Relaxed crystal structures

LiCuGa2Se4 (I-4), relaxed in r2SCAN:
{"group": "I-4", "cell": {"a": 5.698, "c": 11.052}, "sites": [["Li", "2a", 0, 0, 0], ["Cu", "2c", 0, 0.5, 0.25], ["Ga", "2b", 0, 0, 0.5], ["Ga", "2d", 0, 0.5, 0.75], ["Se", "8g", 0.2439, 0.2444, 0.3724]]}

Cu2InBSe4 (C2), no spin, relaxed in r2SCAN:
{"group": "C2", "cell": {"a": 12.203, "b": 5.578, "c": 12.095, "beta": 127.46}, "sites": [["B", "4c", 0.0532, 0.5, 0.1738], ["In", "4c", 0.4261, 0.4918, 0.2958], ["Cu", "4c", 0.1747, -0.0072, 0.0626], ["Cu", "4c", 0.2981, 0.0006, 0.438], ["Se", "2a", 0, 0.2856, 0], ["Se", "2b", 0, 0.7095, 0.5], ["Se", "4c", 0.2157, 0.7347, 0.244], ["Se", "4c", 0.8761, 0.6909, 0.1059], ["Se", "4c", 0.1172, 0.2901, 0.3475]]}
